Relaxed structures from a DFT study of one Mo atom on free-standing monolayer 1H-MoSe2 with two neighbouring empty Se columns

They can include metastable forms and reference structures, such as a clean host or a free molecule. Learned potentials proposed many of the starting structures, and made any amorphous part.

A slab (Mo28Se50, net moment 2 μB), relaxed in r2SCAN+rVV10:
78
Lattice="14.8664 8.5831 0 -14.8664 8.5831 0 0 0 17" pbc="T T F"
Se 0.762 0.512 6.7
Se 4.112 4.263 6.74
Se 0.801 4.099 6.829
Se -5.762 4.323 6.805
Se -2.422 4.356 6.752
Se 2.509 7.095 6.829
Se -7.449 7.201 6.837
Se -4.113 7.202 6.805
Se -0.782 7.167 6.803
Se 5.845 7.177 6.801
Se 9.23 7.21 6.814
Se -10.846 7.289 6.789
Se -9.033 10.018 6.784
Se -2.425 10.041 6.806
Se 0.884 10.019 6.811
Se 4.158 10.035 6.802
Se -5.744 10.066 6.823
Se 7.505 10.054 6.794
Se 10.957 10.063 6.81
Se -7.372 12.904 6.817
Se -4.043 12.913 6.81
Se -0.745 12.922 6.782
Se 5.739 12.937 6.822
Se 2.424 12.977 6.79
Se -2.214 15.779 6.788
Mo -2.239 2.571 8.45
Mo 5.818 5.258 8.444
Mo -12.65 7.932 8.405
Mo 7.522 8.145 8.446
Mo 10.946 8.151 8.447
Mo 9.175 10.997 8.447
Mo 4.036 13.935 8.447
Mo 0.083 2.303 8.464
Mo 2.509 5.147 8.467
Mo -7.433 5.282 8.463
Mo -4.121 5.296 8.456
Mo -0.797 5.26 8.462
Mo -2.44 8.133 8.464
Mo 0.868 8.103 8.463
Mo 4.173 8.111 8.455
Mo -9.091 8.177 8.516
Mo -5.762 8.153 8.475
Mo -10.543 11.013 8.48
Mo -7.406 10.998 8.48
Mo -4.068 11.005 8.471
Mo -0.766 10.981 8.463
Mo 2.511 11.012 8.465
Mo 5.813 10.993 8.45
Mo -5.691 13.871 8.459
Mo -2.363 13.861 8.464
Mo 0.799 13.937 8.461
Mo -0.353 16.226 8.452
Mo -11.706 9.5 10.025
Se 0.787 4.109 10.103
Se -5.757 4.309 10.103
Se 4.158 4.28 10.14
Se 7.492 4.358 10.106
Se 2.515 7.104 10.099
Se -7.409 7.172 10.128
Se -4.103 7.188 10.124
Se -0.781 7.165 10.121
Se 5.853 7.176 10.096
Se 9.227 7.224 10.082
Se -2.418 10.038 10.126
Se 0.885 10.018 10.114
Se 4.168 10.032 10.109
Se -5.731 10.063 10.13
Se 7.509 10.051 10.099
Se 10.955 10.063 10.086
Se -4.044 12.924 10.12
Se -0.736 12.914 10.134
Se 5.741 12.924 10.083
Se 2.44 12.974 10.134
Se -2.229 15.795 10.113
Se -2.429 4.347 10.155
Se -10.744 7.202 10.246
Se 0.645 0.58 10.3
Se -9.052 10.012 10.279

A slab (Mo28Se50), relaxed in r2SCAN+rVV10:
78
Lattice="14.8664 8.5831 0 -14.8664 8.5831 0 0 0 17" pbc="T T F"
Se -2.439 4.417 6.747
Se 1.047 0.625 6.781
Se 0.728 4.169 6.806
Se 4.106 4.214 6.849
Se -5.771 4.311 6.843
Se 7.48 4.328 6.838
Se 2.503 7.096 6.841
Se -10.899 7.165 6.801
Se -7.5 7.194 6.839
Se -4.144 7.225 6.812
Se -0.801 7.186 6.831
Se 5.853 7.158 6.844
Se -9.175 10.037 6.846
Se 0.87 10.012 6.828
Se 4.178 10 6.832
Se -5.781 10.067 6.821
Se -2.435 10.065 6.815
Se -4.018 12.939 6.837
Se -0.674 12.947 6.818
Se 2.502 12.901 6.804
Se 5.794 12.875 6.835
Se -2.219 15.817 6.804
Se 9.253 7.226 6.875
Se 7.523 10.036 6.855
Se 10.907 10.081 6.867
Mo -0.419 16.428 8.412
Mo 4.059 2.349 8.507
Mo 0.199 2.402 8.528
Mo -2.413 2.64 8.514
Mo 2.469 5.155 8.48
Mo 5.798 5.239 8.485
Mo -7.441 5.268 8.488
Mo -4.135 5.325 8.469
Mo -0.827 5.279 8.492
Mo -12.734 7.61 8.456
Mo 0.858 8.108 8.482
Mo 4.172 8.086 8.487
Mo 7.531 8.125 8.501
Mo -9.187 8.156 8.484
Mo -5.808 8.16 8.472
Mo -2.467 8.16 8.474
Mo 10.95 8.169 8.547
Mo -7.446 10.992 8.479
Mo -4.09 11.012 8.473
Mo -0.765 10.995 8.486
Mo 2.519 10.958 8.483
Mo 5.827 10.965 8.497
Mo 9.175 11.001 8.513
Mo 4.126 13.831 8.486
Mo -5.692 13.871 8.487
Mo -2.299 13.886 8.475
Mo 0.95 13.919 8.485
Mo -1.275 0.974 9.948
Se 4.11 4.235 10.128
Se -5.766 4.345 10.137
Se 7.479 4.318 10.128
Se 2.501 7.096 10.123
Se 5.841 7.149 10.137
Se -10.904 7.176 10.137
Se -7.491 7.204 10.12
Se -4.147 7.229 10.128
Se -0.81 7.199 10.137
Se 9.217 7.189 10.143
Se -9.154 10.033 10.133
Se 0.87 10.01 10.138
Se 4.167 9.996 10.145
Se -5.775 10.063 10.124
Se -2.442 10.062 10.135
Se -4.015 12.923 10.115
Se 5.79 12.887 10.146
Se 0.781 4.18 10.153
Se -2.485 4.426 10.194
Se -13.537 9.305 10.233
Se 7.505 10.033 10.156
Se -0.688 12.932 10.159
Se 2.49 12.893 10.154
Se -2.25 15.737 10.227
Se 10.925 10.044 10.253

A slab (Mo28Se50, net moment 2 μB), relaxed in r2SCAN+rVV10:
78
Lattice="14.8664 8.5831 0 -14.8664 8.5831 0 0 0 17" pbc="T T F"
Se -2.444 4.333 6.721
Se -9.024 10.013 6.728
Se -0.848 12.876 6.675
Se 0.908 0.644 6.793
Se 0.762 4.138 6.786
Se 4.104 4.173 6.787
Se -5.782 4.303 6.786
Se 7.487 4.335 6.773
Se 2.512 7.074 6.792
Se 5.837 7.145 6.78
Se -7.449 7.182 6.785
Se -4.123 7.173 6.757
Se -0.797 7.16 6.757
Se 9.231 7.223 6.799
Se -5.733 10.046 6.76
Se -2.449 10.019 6.75
Se 0.884 10.001 6.771
Se 4.156 10.015 6.793
Se 7.482 10.048 6.787
Se 10.956 10.052 6.79
Se -4.052 12.936 6.786
Se 2.49 12.93 6.779
Se 5.715 12.957 6.826
Se -2.149 15.789 6.8
Se -10.938 7.376 6.903
Mo -2.242 2.566 8.428
Mo 2.467 5.13 8.434
Mo 5.803 5.222 8.425
Mo -7.444 5.277 8.443
Mo -4.132 5.279 8.423
Mo -0.829 5.266 8.428
Mo 9.155 5.294 8.428
Mo -5.76 8.138 8.425
Mo -2.457 8.117 8.415
Mo 0.859 8.083 8.42
Mo 4.169 8.081 8.434
Mo 7.506 8.132 8.431
Mo 10.965 8.148 8.428
Mo -9.071 8.179 8.45
Mo -10.627 10.798 8.443
Mo -0.793 10.948 8.405
Mo -7.362 11.01 8.424
Mo -4.077 10.995 8.419
Mo 2.499 10.979 8.443
Mo 5.798 11 8.447
Mo 9.166 10.981 8.431
Mo 0.76 13.705 8.412
Mo -2.357 13.866 8.441
Mo 0.123 2.367 8.467
Mo -12.104 8.974 8.539
Mo 4.051 13.914 8.511
Mo -0.296 16.266 8.551
Mo 1.521 15.43 9.868
Se 0.765 4.185 10.097
Se 4.102 4.178 10.084
Se -5.763 4.302 10.079
Se -2.447 4.34 10.129
Se 7.485 4.335 10.079
Se 2.504 7.08 10.063
Se 5.839 7.139 10.078
Se -7.412 7.186 10.091
Se -4.113 7.176 10.081
Se -0.805 7.169 10.081
Se 9.227 7.219 10.058
Se -9.004 10.041 10.147
Se -5.726 10.05 10.084
Se -2.444 10.017 10.074
Se 0.855 9.988 10.07
Se 4.158 9.999 10.091
Se 7.496 10.038 10.084
Se 10.956 10.058 10.064
Se -0.801 12.838 10.131
Se -4.062 12.919 10.074
Se 5.769 12.924 10.105
Se -2.204 15.812 10.112
Se -10.801 7.367 10.166
Se 2.474 12.921 10.203
Se 0.875 0.756 10.325

A slab (Mo28Se50, net moment 2 μB), relaxed in r2SCAN+rVV10:
78
Lattice="14.8664 8.5831 0 -14.8664 8.5831 0 0 0 17" pbc="T T F"
Se 0.931 0.586 6.7
Se 2.505 12.975 6.741
Se 0.774 4.112 6.788
Se 4.105 4.147 6.811
Se -5.763 4.309 6.812
Se -2.434 4.269 6.782
Se 7.493 4.33 6.806
Se -0.793 7.129 6.811
Se 2.498 7.07 6.815
Se 5.823 7.141 6.795
Se -7.399 7.178 6.803
Se -4.089 7.164 6.806
Se 9.203 7.229 6.822
Se -10.848 7.342 6.829
Se -9.014 10.004 6.752
Se -5.704 10.046 6.806
Se -2.408 10.026 6.824
Se 0.864 10.016 6.818
Se 4.162 10.017 6.801
Se 7.481 10.049 6.802
Se 10.895 10.08 6.791
Se -4.037 12.935 6.838
Se -0.805 12.899 6.785
Se 5.759 12.947 6.83
Se -2.262 15.832 6.789
Mo 2.455 5.113 8.448
Mo 5.804 5.223 8.448
Mo 4.161 8.081 8.447
Mo 10.919 8.205 8.447
Mo 14.063 8.49 8.405
Mo -10.651 10.738 8.45
Mo 2.513 11 8.445
Mo 0.231 2.277 8.452
Mo -2.328 2.424 8.461
Mo -0.812 5.2 8.464
Mo -7.414 5.281 8.463
Mo -4.105 5.257 8.463
Mo 9.159 5.297 8.463
Mo -9.043 8.144 8.462
Mo -5.734 8.131 8.464
Mo -2.433 8.104 8.471
Mo 0.86 8.077 8.46
Mo 7.483 8.137 8.451
Mo -12.045 8.861 8.463
Mo -7.35 11.004 8.456
Mo -4.056 10.998 8.475
Mo -0.77 10.999 8.481
Mo 5.807 10.999 8.455
Mo 9.151 10.987 8.465
Mo 0.811 13.709 8.481
Mo -2.37 13.868 8.517
Mo 4.072 13.921 8.467
Mo 0.081 15.473 10.026
Se 0.796 4.116 10.113
Se 4.106 4.148 10.087
Se -5.764 4.309 10.114
Se -2.445 4.265 10.134
Se 7.479 4.331 10.103
Se -0.783 7.124 10.121
Se 2.511 7.064 10.083
Se 5.819 7.139 10.099
Se -7.401 7.178 10.122
Se -4.095 7.16 10.126
Se 9.191 7.234 10.084
Se -10.832 7.348 10.102
Se -5.721 10.043 10.124
Se -2.417 10.016 10.13
Se 0.897 10.001 10.107
Se 4.158 10.011 10.097
Se 7.473 10.042 10.109
Se 10.884 10.067 10.134
Se -4.082 12.915 10.129
Se 2.497 12.927 10.141
Se 5.764 12.938 10.099
Se 12.477 7.204 10.247
Se -9.018 10.014 10.155
Se 1.05 0.653 10.3
Se -0.801 12.918 10.28

A slab (Mo28Se50, net moment 2 μB), relaxed in r2SCAN+rVV10:
78
Lattice="14.8664 8.5831 0 -14.8664 8.5831 0 0 0 17" pbc="T T F"
Se 1.04 0.673 6.698
Se -0.81 12.937 6.724
Se 12.469 7.222 6.756
Se -9.029 10.033 6.847
Se 0.786 4.136 6.888
Se 4.096 4.167 6.914
Se -5.775 4.328 6.886
Se -2.455 4.284 6.866
Se 7.47 4.35 6.899
Se -0.794 7.144 6.88
Se 2.501 7.083 6.918
Se -7.413 7.197 6.88
Se -4.106 7.179 6.875
Se 5.809 7.158 6.902
Se 9.182 7.252 6.917
Se -10.844 7.364 6.899
Se -2.427 10.035 6.872
Se 0.886 10.019 6.895
Se 4.147 10.03 6.905
Se -5.731 10.062 6.877
Se 7.463 10.06 6.892
Se 10.874 10.086 6.866
Se -4.092 12.934 6.873
Se 2.486 12.945 6.861
Se 5.753 12.955 6.901
Mo 0.073 15.492 6.978
Mo 0.221 2.296 8.549
Mo -2.337 2.443 8.539
Mo -0.822 5.219 8.536
Mo -7.425 5.3 8.538
Mo -4.116 5.276 8.537
Mo 9.15 5.316 8.538
Mo -5.746 8.15 8.537
Mo -2.444 8.123 8.53
Mo 0.85 8.096 8.542
Mo -9.056 8.163 8.539
Mo -12.059 8.882 8.535
Mo -7.361 11.023 8.545
Mo -4.066 11.017 8.527
Mo -0.779 11.017 8.522
Mo 5.797 11.017 8.545
Mo 9.141 11.005 8.535
Mo 0.803 13.728 8.523
Mo -2.381 13.886 8.487
Mo 4.061 13.937 8.534
Mo 2.444 5.132 8.553
Mo 5.794 5.242 8.553
Mo 4.151 8.099 8.554
Mo 7.473 8.155 8.55
Mo 10.909 8.224 8.554
Mo 14.054 8.51 8.596
Mo -10.664 10.758 8.551
Mo 2.502 11.018 8.558
Se 0.764 4.132 10.212
Se 4.095 4.166 10.19
Se -5.773 4.328 10.188
Se -2.445 4.288 10.218
Se 7.483 4.349 10.195
Se -0.804 7.148 10.19
Se 2.488 7.088 10.186
Se -7.412 7.197 10.197
Se -4.1 7.183 10.195
Se 5.813 7.159 10.206
Se 9.194 7.248 10.179
Se -10.862 7.359 10.17
Se -9.025 10.023 10.249
Se -2.419 10.044 10.178
Se 0.854 10.034 10.185
Se 4.152 10.035 10.2
Se -5.715 10.064 10.196
Se 7.471 10.067 10.198
Se 10.886 10.099 10.21
Se -0.815 12.917 10.218
Se -4.048 12.953 10.165
Se 5.749 12.964 10.172
Se -2.271 15.852 10.211
Se 0.922 0.605 10.302
Se 2.495 12.993 10.263

A slab (Mo28Se50, net moment 2 μB), relaxed in r2SCAN+rVV10:
78
Lattice="14.8664 8.5831 0 -14.8664 8.5831 0 0 0 17" pbc="T T F"
Se -2.429 4.559 6.705
Se 0.777 4.234 6.794
Se -4.147 7.242 6.841
Se 9.158 7.155 6.802
Se -0.763 7.266 6.836
Se -9.096 10.013 6.809
Se -5.782 10.049 6.835
Se -2.462 10.026 6.84
Se -0.783 12.787 6.785
Se -4.084 12.873 6.849
Se 2.513 12.949 6.801
Se 0.65 0.509 6.864
Se 4.086 4.165 6.858
Se -5.73 4.309 6.859
Se 7.457 4.314 6.859
Se 2.537 7.112 6.865
Se -7.461 7.181 6.852
Se 5.843 7.157 6.861
Se -10.94 7.385 6.86
Se 0.917 10.032 6.853
Se 4.209 10.036 6.852
Se 11.167 9.988 6.908
Se 7.581 10.059 6.878
Se 5.755 12.954 6.883
Se -2.186 15.692 6.884
Mo 0.183 2.547 8.496
Mo -2.309 2.951 8.499
Mo 2.46 5.163 8.498
Mo 5.788 5.226 8.502
Mo -7.41 5.277 8.505
Mo -4.124 5.355 8.503
Mo -0.793 5.381 8.499
Mo 10.779 7.964 8.508
Mo -9.128 8.149 8.502
Mo 0.902 8.139 8.504
Mo 4.191 8.114 8.505
Mo 7.545 8.116 8.506
Mo -5.801 8.163 8.504
Mo -2.46 8.151 8.505
Mo -12.164 8.86 8.5
Mo 13.169 9.13 8.504
Mo -10.743 10.765 8.498
Mo -0.788 10.918 8.51
Mo -7.412 10.992 8.503
Mo -4.118 10.974 8.508
Mo 2.557 11.006 8.509
Mo 5.852 11.001 8.508
Mo 9.287 10.996 8.505
Mo -2.381 13.721 8.51
Mo 0.796 13.66 8.51
Mo -5.72 13.861 8.507
Mo 4.034 13.951 8.507
Mo -0.066 15.743 8.505
Se 0.65 0.516 10.136
Se 4.082 4.163 10.138
Se -5.728 4.31 10.149
Se 7.452 4.312 10.148
Se 2.536 7.105 10.139
Se 5.842 7.153 10.147
Se -10.941 7.391 10.147
Se 11.171 9.992 10.1
Se 7.583 10.059 10.135
Se 5.756 12.955 10.13
Se -2.183 15.696 10.131
Se 0.778 4.23 10.2
Se -7.463 7.183 10.156
Se -4.148 7.239 10.167
Se 9.157 7.154 10.212
Se -0.763 7.26 10.169
Se -9.101 10.015 10.192
Se -5.786 10.048 10.175
Se -2.463 10.022 10.176
Se 0.918 10.027 10.163
Se 4.21 10.032 10.163
Se -0.784 12.786 10.236
Se -4.087 12.873 10.167
Se 2.516 12.949 10.217
Se -2.426 4.557 10.295

A slab (Mo28Se50, net moment 2 μB), relaxed in r2SCAN+rVV10:
78
Lattice="14.8664 8.5831 0 -14.8664 8.5831 0 0 0 17" pbc="T T F"
Se 2.565 12.86 6.749
Se 0.692 4.22 6.821
Se -5.782 4.331 6.823
Se -2.47 4.303 6.814
Se -10.83 7.081 6.779
Se 5.784 7.106 6.849
Se -7.472 7.199 6.84
Se -4.145 7.215 6.846
Se 9.184 7.216 6.849
Se 12.677 7.405 6.798
Se 4.148 9.969 6.826
Se 7.474 10.008 6.819
Se 10.863 10.114 6.809
Se 5.809 12.86 6.826
Se 4.014 4.165 6.887
Se 7.433 4.313 6.866
Se 2.44 7.098 6.856
Se -0.86 7.195 6.854
Se -9.256 10.021 6.875
Se 0.808 10.035 6.852
Se -5.798 10.093 6.869
Se -2.465 10.106 6.867
Se -4.001 13.016 6.901
Se -0.716 13.018 6.851
Se 1.916 1.151 6.972
Mo 14.082 8.647 8.416
Mo 3.87 2.241 8.507
Mo -2.334 2.432 8.473
Mo 0.319 2.411 8.511
Mo 2.386 5.171 8.511
Mo 5.734 5.197 8.507
Mo -7.435 5.268 8.481
Mo -4.146 5.284 8.488
Mo -0.881 5.269 8.507
Mo 9.138 5.315 8.506
Mo -12.552 7.702 8.519
Mo -9.177 8.096 8.48
Mo 0.806 8.114 8.505
Mo 4.123 8.067 8.492
Mo 7.472 8.112 8.485
Mo -5.807 8.159 8.5
Mo -2.494 8.175 8.513
Mo 10.892 8.245 8.464
Mo 5.811 10.943 8.478
Mo -7.503 10.986 8.509
Mo 2.504 10.952 8.471
Mo 9.119 11.006 8.478
Mo -4.104 11.066 8.52
Mo -0.796 11.063 8.518
Mo 1.017 13.832 8.485
Mo 4.144 13.797 8.48
Mo -2.291 14.041 8.54
Mo 0.422 15.717 9.95
Se 4.02 4.168 10.13
Se -5.789 4.325 10.139
Se 7.435 4.318 10.148
Se 2.454 7.109 10.148
Se 5.79 7.125 10.138
Se -7.482 7.188 10.136
Se 9.193 7.244 10.122
Se -9.242 9.997 10.121
Se 0.84 10.037 10.144
Se 4.149 9.982 10.134
Se 7.475 10.016 10.137
Se 10.847 10.111 10.138
Se 5.808 12.854 10.134
Se -4.026 13.02 10.147
Se 0.699 4.217 10.194
Se -2.492 4.279 10.155
Se -10.819 7.116 10.171
Se -4.155 7.197 10.154
Se -0.856 7.19 10.165
Se 12.648 7.492 10.174
Se -5.806 10.079 10.151
Se -2.464 10.1 10.172
Se 2.535 12.848 10.168
Se -0.705 13.065 10.225
Se 1.61 0.97 10.251

A slab (Mo28Se50, net moment 2 μB), relaxed in r2SCAN+rVV10:
78
Lattice="14.8664 8.5831 0 -14.8664 8.5831 0 0 0 17" pbc="T T F"
Se 1.922 1.112 6.84
Se -5.757 4.292 6.847
Se -2.435 4.289 6.816
Se 0.717 4.253 6.772
Se -10.828 7.08 6.772
Se -0.843 7.199 6.844
Se 12.519 7.229 6.758
Se 0.837 10.037 6.846
Se 7.5 9.997 6.848
Se -2.46 10.082 6.847
Se 5.811 12.839 6.844
Se 2.495 12.915 6.816
Se 4.024 4.17 6.877
Se 7.419 4.285 6.857
Se 2.459 7.108 6.855
Se 5.786 7.113 6.856
Se -7.483 7.161 6.855
Se -4.141 7.177 6.852
Se 9.17 7.187 6.865
Se -9.245 9.986 6.877
Se -5.815 10.04 6.855
Se 4.144 9.994 6.852
Se 10.939 10.074 6.882
Se -4.059 12.933 6.865
Se -0.674 13.021 6.882
Mo 14.617 8.444 7.46
Mo 3.892 2.249 8.501
Mo -2.175 2.497 8.5
Mo 0.441 2.518 8.502
Mo -7.427 5.237 8.501
Mo 2.389 5.167 8.502
Mo 5.729 5.189 8.501
Mo -4.113 5.252 8.501
Mo -0.845 5.279 8.501
Mo 9.115 5.264 8.5
Mo -12.469 7.709 8.501
Mo -9.2 8.071 8.501
Mo -5.813 8.123 8.501
Mo 0.821 8.119 8.501
Mo 4.128 8.073 8.501
Mo 7.473 8.09 8.501
Mo -2.485 8.16 8.501
Mo 10.879 8.158 8.5
Mo 5.823 10.937 8.501
Mo -7.51 10.952 8.501
Mo -4.126 11.011 8.5
Mo -0.78 11.034 8.5
Mo 2.49 10.981 8.501
Mo 9.165 10.976 8.501
Mo 4.147 13.798 8.501
Mo -2.363 13.927 8.5
Mo 1.071 14.036 8.5
Mo 14.62 8.443 9.543
Se 4.025 4.169 10.125
Se 7.419 4.285 10.144
Se 2.459 7.108 10.147
Se 5.787 7.113 10.146
Se -7.483 7.161 10.147
Se -4.141 7.177 10.15
Se 9.17 7.187 10.135
Se -9.245 9.986 10.125
Se -5.815 10.04 10.146
Se 4.144 9.994 10.15
Se 10.94 10.074 10.118
Se -4.059 12.933 10.135
Se -0.674 13.022 10.118
Se 1.926 1.114 10.162
Se -5.757 4.292 10.155
Se -2.435 4.289 10.186
Se 0.716 4.253 10.231
Se -10.828 7.08 10.23
Se -0.844 7.199 10.158
Se 12.52 7.229 10.242
Se 0.837 10.037 10.155
Se 7.501 9.997 10.154
Se -2.46 10.082 10.154
Se 5.811 12.839 10.158
Se 2.494 12.916 10.185

A slab (Mo28Se50), relaxed in r2SCAN+rVV10:
78
Lattice="14.8664 8.5831 0 -14.8664 8.5831 0 0 0 17" pbc="T T F"
Se 10.929 10.048 6.748
Se 0.786 4.184 6.847
Se -2.48 4.43 6.806
Se -13.53 9.311 6.767
Se 7.51 10.038 6.843
Se -0.683 12.936 6.84
Se 2.495 12.898 6.846
Se -2.244 15.743 6.772
Se 4.115 4.239 6.871
Se -5.761 4.349 6.863
Se 7.483 4.322 6.87
Se 2.506 7.101 6.876
Se -10.899 7.181 6.863
Se -7.486 7.208 6.88
Se -4.142 7.232 6.872
Se -0.805 7.203 6.862
Se 5.845 7.154 6.862
Se 9.222 7.193 6.855
Se -9.149 10.037 6.866
Se 0.875 10.015 6.861
Se 4.172 10.001 6.854
Se -5.771 10.067 6.875
Se -2.437 10.066 6.864
Se -4.01 12.927 6.883
Se 5.795 12.891 6.853
Mo -1.269 0.98 7.051
Mo 0.205 2.404 8.473
Mo 4.064 2.353 8.491
Mo -2.408 2.645 8.486
Mo 2.474 5.159 8.519
Mo 5.803 5.243 8.514
Mo -7.436 5.273 8.512
Mo -4.129 5.329 8.531
Mo -0.822 5.283 8.508
Mo -12.728 7.616 8.544
Mo 0.863 8.112 8.517
Mo 4.177 8.091 8.512
Mo 7.536 8.13 8.497
Mo -9.182 8.16 8.516
Mo -5.803 8.164 8.528
Mo -2.462 8.164 8.525
Mo 10.955 8.172 8.452
Mo -7.442 10.997 8.52
Mo -4.085 11.016 8.526
Mo -0.76 10.999 8.513
Mo 2.524 10.963 8.516
Mo 5.832 10.97 8.502
Mo 9.179 11.005 8.486
Mo 4.131 13.835 8.514
Mo -5.687 13.875 8.511
Mo -2.293 13.891 8.524
Mo 0.954 13.924 8.514
Mo -0.413 16.433 8.587
Se 4.111 4.218 10.15
Se 9.257 7.23 10.124
Se 7.527 10.04 10.145
Se 10.912 10.084 10.132
Se 1.052 0.628 10.221
Se 0.734 4.173 10.193
Se -5.765 4.315 10.157
Se 7.485 4.333 10.161
Se 2.508 7.101 10.158
Se -10.894 7.169 10.199
Se -7.495 7.198 10.161
Se -4.138 7.229 10.188
Se -0.796 7.191 10.169
Se 5.858 7.162 10.155
Se -9.171 10.042 10.153
Se 0.875 10.017 10.171
Se 4.182 10.004 10.167
Se -5.776 10.072 10.178
Se -2.43 10.069 10.184
Se -4.013 12.944 10.161
Se 2.507 12.906 10.195
Se 5.799 12.879 10.164
Se -0.67 12.951 10.181
Se -2.214 15.821 10.194
Se -2.434 4.421 10.252

A slab (Mo28Se50), relaxed in r2SCAN+rVV10:
78
Lattice="14.8664 8.5831 0 -14.8664 8.5831 0 0 0 17" pbc="T T F"
Se -2.46 4.491 6.544
Se 2.64 12.823 6.544
Se 4.08 4.248 6.636
Se -4.147 7.292 6.643
Se -9.166 10.025 6.636
Se 4.223 9.962 6.643
Se 0.669 4.173 6.674
Se -5.745 4.326 6.674
Se 7.477 4.339 6.69
Se -10.936 7.109 6.674
Se 2.469 7.105 6.663
Se 5.852 7.142 6.663
Se -7.498 7.201 6.663
Se 9.254 7.205 6.733
Se -0.826 7.253 6.665
Se 7.566 10.031 6.696
Se -5.774 10.113 6.663
Se 0.855 10.061 6.674
Se -2.415 10.153 6.696
Se 5.849 12.857 6.665
Se -4.019 13.028 6.732
Se 10.944 10.033 6.834
Se -0.724 13.078 6.834
Se 2.003 1.178 7.113
Se 13.119 7.596 7.336
Mo 4.019 2.342 8.226
Mo 2.42 5.16 8.298
Mo 5.761 5.23 8.307
Mo -7.41 5.275 8.317
Mo -4.144 5.396 8.304
Mo -0.858 5.358 8.339
Mo -9.206 8.131 8.298
Mo 0.844 8.144 8.317
Mo 4.17 8.063 8.301
Mo 7.514 8.106 8.344
Mo -5.817 8.195 8.301
Mo -2.481 8.216 8.325
Mo 2.582 10.912 8.304
Mo 5.856 10.942 8.325
Mo -7.475 10.99 8.307
Mo -4.109 11.07 8.344
Mo 4.192 13.777 8.339
Mo 0.178 2.474 8.438
Mo -2.404 2.835 8.354
Mo 9.141 5.299 8.385
Mo -12.652 7.534 8.438
Mo 9.193 11.033 8.359
Mo -0.734 11.06 8.358
Mo 1.235 13.7 8.353
Mo 10.791 8.084 8.539
Mo -2.489 13.919 8.539
Mo 13.258 9.308 9.241
Mo -0.195 15.444 9.24
Se 4.062 4.199 9.918
Se 2.485 7.096 9.941
Se -7.497 7.22 9.941
Se -9.218 10.035 9.918
Se 0.723 4.23 10.036
Se 7.408 4.298 9.971
Se -5.743 4.378 9.98
Se -10.86 7.126 10.036
Se 5.801 7.127 9.966
Se -4.17 7.289 9.971
Se -0.818 7.266 9.986
Se 4.209 9.943 9.971
Se 0.901 10.036 9.98
Se 7.528 10.033 9.987
Se -5.812 10.076 9.965
Se -2.432 10.119 9.986
Se 5.865 12.857 9.987
Se -2.511 4.555 10.075
Se 9.064 7.174 10.089
Se 10.968 10.09 10.12
Se 2.671 12.746 10.075
Se -4.141 12.878 10.089
Se -0.663 13.07 10.12
Se 0.748 0.454 10.227
Se 12.281 7.112 10.456

A slab (Mo28Se50, net moment 2 μB), relaxed in r2SCAN+rVV10:
78
Lattice="14.8664 8.5831 0 -14.8664 8.5831 0 0 0 17" pbc="T T F"
Se -2.469 4.511 6.704
Se 0.722 4.207 6.84
Se 2.478 7.119 6.847
Se 9.138 7.138 6.792
Se -10.895 7.164 6.833
Se -7.499 7.167 6.848
Se -4.178 7.239 6.84
Se -0.814 7.229 6.845
Se -2.483 10.05 6.841
Se 0.863 10.027 6.842
Se 4.166 10.002 6.845
Se -5.834 10.05 6.846
Se -4.096 12.895 6.84
Se -0.753 12.881 6.842
Se 2.484 12.896 6.802
Se -2.159 15.759 6.806
Se 2.139 1.317 6.891
Se 4.062 4.236 6.853
Se -5.758 4.307 6.85
Se 7.416 4.293 6.855
Se 5.809 7.145 6.859
Se -9.205 10.004 6.856
Se 7.539 10.024 6.858
Se 11.028 10.01 6.898
Se 5.771 12.876 6.858
Mo 3.972 2.329 8.499
Mo 0.425 2.382 8.499
Mo -2.402 2.889 8.5
Mo 2.42 5.195 8.499
Mo 5.745 5.222 8.5
Mo -7.438 5.252 8.5
Mo -4.147 5.342 8.5
Mo -0.846 5.317 8.5
Mo 9.116 5.264 8.5
Mo 10.756 7.945 8.5
Mo -12.605 7.959 8.499
Mo -9.18 8.098 8.499
Mo 0.851 8.132 8.5
Mo 4.14 8.092 8.5
Mo 7.517 8.096 8.5
Mo -5.841 8.151 8.5
Mo -2.497 8.156 8.501
Mo 13.094 9.185 8.501
Mo -7.506 10.967 8.5
Mo -4.148 10.995 8.501
Mo -0.799 10.961 8.501
Mo 2.514 10.977 8.5
Mo 5.827 10.95 8.499
Mo 9.207 10.99 8.5
Mo -2.425 13.809 8.501
Mo 0.894 13.825 8.5
Mo 4.076 13.841 8.499
Mo -0.196 15.974 8.502
Se 2.139 1.317 10.106
Se 4.062 4.235 10.146
Se -5.758 4.307 10.15
Se 7.415 4.293 10.145
Se 5.809 7.145 10.14
Se -9.206 10.004 10.143
Se 7.539 10.024 10.142
Se 11.028 10.01 10.102
Se 5.77 12.876 10.141
Se 0.722 4.206 10.159
Se 2.478 7.119 10.152
Se 9.137 7.139 10.208
Se -10.896 7.164 10.165
Se -7.499 7.167 10.152
Se -4.178 7.239 10.16
Se -0.813 7.229 10.156
Se -5.835 10.05 10.155
Se -2.483 10.05 10.16
Se 0.863 10.027 10.159
Se 4.167 10.002 10.154
Se -4.097 12.894 10.162
Se -0.752 12.881 10.16
Se 2.485 12.896 10.198
Se -2.16 15.759 10.197
Se -2.469 4.511 10.296
